Relaxed structures: Fm-3m NaF(100) on Pmn21 AgCu2PS4(110)

6 cells of NaF(100) on 1 of AgCu2PS4(110), with [011] along [001]; the film is strained by +1.8% and −4.4% in the plane and +0.6% along its normal. The learned potential PET-MAD placed the film on the substrate, for up to three pairs of terminations. DFT then relaxed up to 6 Å on each side of the interface, with the rest of the substrate held and the rest of the film rigid, and the same atoms of each slab alone.

The interface (8 Ag, 16 Cu, 48 F, 48 Na, 8 P and 32 S atoms), relaxed in r2SCAN+rVV10:
160
Lattice="6.148 0 0 0 9.8216 0 0 0 50.4" pbc="T T F"
S 2.648 6.418 6.772
Ag 0.354 7.017 7.335
S 5.189 9.098 7.296
Cu 3.116 8.344 7.79
S 2.347 3.348 7.97
S 5.186 5.13 8.431
P 3.1 5.214 8.376
Cu 0.279 3.312 8.729
S 1.942 0.061 8.816
P 6.033 9.668 9.07
S 5.209 1.685 9.531
Cu 2.92 1.926 9.653
S 2.335 5.95 10.186
Cu 0.048 6.166 10.2
S 5.602 8.347 10.625
Ag 3.074 8.387 10.642
S 2.51 2.636 11.736
Ag 0.032 2.696 11.662
Cu 3.105 4.79 12.022
S 5.362 5.067 12.064
Cu 0.031 9.174 12.661
S 2.288 9.268 12.925
P 3.05 1.341 13.261
S 5.108 1.209 13.421
S 2.034 5.891 13.698
P 6.124 5.759 13.858
S 5.362 7.653 14.194
Cu 3.105 7.747 14.458
S 2.288 2.033 15.055
Cu 0.031 2.31 15.097
S 5.585 4.487 15.403
Ag 3.087 4.423 15.481
Ag 0.013 8.529 16.458
S 2.511 8.465 16.536
Cu 3.105 0.82 16.841
S 5.362 1.097 16.883
Cu 0.031 5.205 17.481
S 2.288 5.298 17.745
P 3.05 7.192 18.08
S 5.108 7.061 18.241
S 2.034 1.922 18.518
P 6.124 1.79 18.678
S 5.362 3.684 19.014
Cu 3.105 3.778 19.277
S 2.288 7.885 19.875
Cu 0.041 8.139 19.916
S 5.583 0.49 20.2
Ag 3.107 0.426 20.258
Ag 6.135 4.492 21.322
S 2.519 4.575 21.33
Cu 3.127 6.779 21.725
S 5.395 6.959 21.701
Cu 6.06 1.22 22.273
S 2.173 1.383 22.413
P 2.967 3.245 22.865
S 5.021 3.028 23.147
Cu 3.294 9.549 23.306
S 2.092 7.72 23.508
P 6.129 7.703 23.505
S 5.414 9.587 23.917
Cu 0.076 4.531 24.167
S 2.136 3.797 24.643
Ag 3.295 5.976 24.911
S 5.698 6.48 25.089
F 2.907 5.494 27.407
Na 1.366 0.541 27.501
Na 4.443 0.534 27.505
F 5.976 2.175 27.524
Na 4.431 3.775 27.519
Na 1.326 7.113 27.534
F 2.899 8.712 27.52
F 2.906 2.163 27.585
Na 1.365 3.781 27.58
F 5.962 5.399 27.64
Na 4.466 7.139 27.64
F 5.981 8.749 27.616
F 1.366 0.544 29.847
F 4.439 0.535 29.846
Na 5.973 2.171 29.824
F 4.428 3.816 29.835
Na 2.903 5.451 29.838
F 1.371 7.078 29.835
Na 2.895 8.735 29.831
Na 2.906 2.163 29.851
F 1.376 3.815 29.851
Na 5.975 5.44 29.879
F 4.434 7.085 29.873
Na 5.984 8.735 29.867
Na 1.365 0.541 32.142
Na 4.439 0.538 32.142
F 5.975 2.177 32.139
Na 1.367 3.808 32.147
Na 4.437 3.809 32.141
F 2.902 5.448 32.142
Na 1.368 7.086 32.143
F 2.9 8.724 32.143
F 2.904 2.175 32.15
F 5.977 5.447 32.154
Na 4.436 7.088 32.154
F 5.979 8.721 32.153
F 1.366 0.538 34.444
F 4.44 0.538 34.444
Na 2.903 2.175 34.444
Na 5.977 2.175 34.444
F 1.366 3.812 34.444
F 4.44 3.812 34.444
Na 2.903 5.448 34.444
Na 5.977 5.448 34.444
F 1.366 7.085 34.444
F 4.44 7.085 34.444
Na 2.903 8.722 34.444
Na 5.977 8.722 34.444
Na 1.366 0.538 36.731
Na 4.44 0.538 36.731
F 2.903 2.175 36.731
F 5.977 2.175 36.731
Na 1.366 3.812 36.731
Na 4.44 3.812 36.731
F 2.903 5.448 36.731
F 5.977 5.448 36.731
Na 1.366 7.085 36.731
Na 4.44 7.085 36.731
F 2.903 8.722 36.731
F 5.977 8.722 36.731
F 1.366 0.538 39.018
F 4.44 0.538 39.018
Na 2.903 2.175 39.018
Na 5.977 2.175 39.018
F 1.366 3.812 39.018
F 4.44 3.812 39.018
Na 2.903 5.448 39.018
Na 5.977 5.448 39.018
F 1.366 7.085 39.018
F 4.44 7.085 39.018
Na 2.903 8.722 39.018
Na 5.977 8.722 39.018
Na 1.372 0.54 41.32
Na 4.446 0.54 41.32
F 2.911 2.178 41.313
F 5.985 2.178 41.313
Na 1.372 3.814 41.32
Na 4.446 3.814 41.32
F 2.911 5.452 41.313
F 5.985 5.452 41.313
Na 1.372 7.088 41.32
Na 4.446 7.088 41.32
F 2.911 8.725 41.313
F 5.985 8.725 41.313
F 1.368 0.535 43.64
F 4.442 0.535 43.64
Na 2.904 2.172 43.602
Na 5.978 2.172 43.602
F 1.368 3.809 43.64
F 4.442 3.809 43.64
Na 2.904 5.445 43.602
Na 5.978 5.445 43.602
F 1.368 7.083 43.64
F 4.442 7.083 43.64
Na 2.904 8.719 43.602
Na 5.978 8.719 43.602

The strained slab of Fm-3m NaF(100) alone (48 F and 48 Na atoms), relaxed in r2SCAN+rVV10:
96
Lattice="6.148 0 0 0 9.8216 0 0 0 30.24" pbc="T T F"
Na 1.368 0.531 7.097
Na 4.443 0.532 7.095
F 2.906 2.169 7.082
F 5.98 2.168 7.078
Na 1.368 3.806 7.095
Na 4.443 3.805 7.096
F 2.906 5.442 7.078
F 5.98 5.443 7.079
Na 1.369 7.079 7.094
Na 4.443 7.079 7.095
F 2.906 8.716 7.079
F 5.98 8.716 7.079
F 1.367 0.532 9.389
F 4.441 0.533 9.388
Na 2.903 2.17 9.382
Na 5.977 2.17 9.386
F 1.367 3.807 9.388
F 4.442 3.807 9.388
Na 2.905 5.444 9.384
Na 5.98 5.444 9.384
F 1.369 7.08 9.388
F 4.442 7.08 9.388
Na 2.905 8.717 9.385
Na 5.977 8.716 9.384
Na 1.367 0.534 11.686
Na 4.44 0.534 11.688
F 2.904 2.171 11.686
F 5.978 2.171 11.687
Na 1.367 3.808 11.687
Na 4.441 3.808 11.686
F 2.905 5.445 11.686
F 5.979 5.445 11.686
Na 1.366 7.082 11.687
Na 4.441 7.081 11.687
F 2.905 8.719 11.686
F 5.978 8.719 11.687
F 1.367 0.537 13.985
F 4.441 0.537 13.985
Na 2.904 2.174 13.985
Na 5.978 2.174 13.985
F 1.367 3.811 13.985
F 4.441 3.811 13.985
Na 2.904 5.448 13.985
Na 5.978 5.448 13.985
F 1.367 7.085 13.985
F 4.441 7.085 13.985
Na 2.904 8.722 13.985
Na 5.978 8.722 13.985
Na 1.367 0.537 16.271
Na 4.441 0.537 16.271
F 2.904 2.174 16.271
F 5.978 2.174 16.271
Na 1.367 3.811 16.271
Na 4.441 3.811 16.271
F 2.904 5.448 16.271
F 5.978 5.448 16.271
Na 1.367 7.085 16.271
Na 4.441 7.085 16.271
F 2.904 8.722 16.271
F 5.978 8.722 16.271
F 1.367 0.537 18.558
F 4.441 0.537 18.558
Na 2.904 2.174 18.558
Na 5.978 2.174 18.558
F 1.367 3.811 18.558
F 4.441 3.811 18.558
Na 2.904 5.448 18.558
Na 5.978 5.448 18.558
F 1.367 7.085 18.558
F 4.441 7.085 18.558
Na 2.904 8.722 18.558
Na 5.978 8.722 18.558
Na 1.374 0.539 20.86
Na 4.448 0.539 20.86
F 2.912 2.177 20.854
F 5.986 2.177 20.854
Na 1.374 3.813 20.86
Na 4.448 3.813 20.86
F 2.912 5.451 20.854
F 5.986 5.451 20.854
Na 1.374 7.087 20.86
Na 4.448 7.087 20.86
F 2.912 8.725 20.854
F 5.986 8.725 20.854
Na 2.905 2.171 23.142
Na 5.979 2.171 23.142
Na 2.905 5.445 23.142
Na 5.979 5.445 23.142
Na 2.905 8.719 23.142
Na 5.979 8.719 23.142
F 1.369 0.535 23.18
F 4.443 0.535 23.18
F 1.369 3.808 23.18
F 4.443 3.808 23.18
F 1.369 7.082 23.18
F 4.443 7.082 23.18
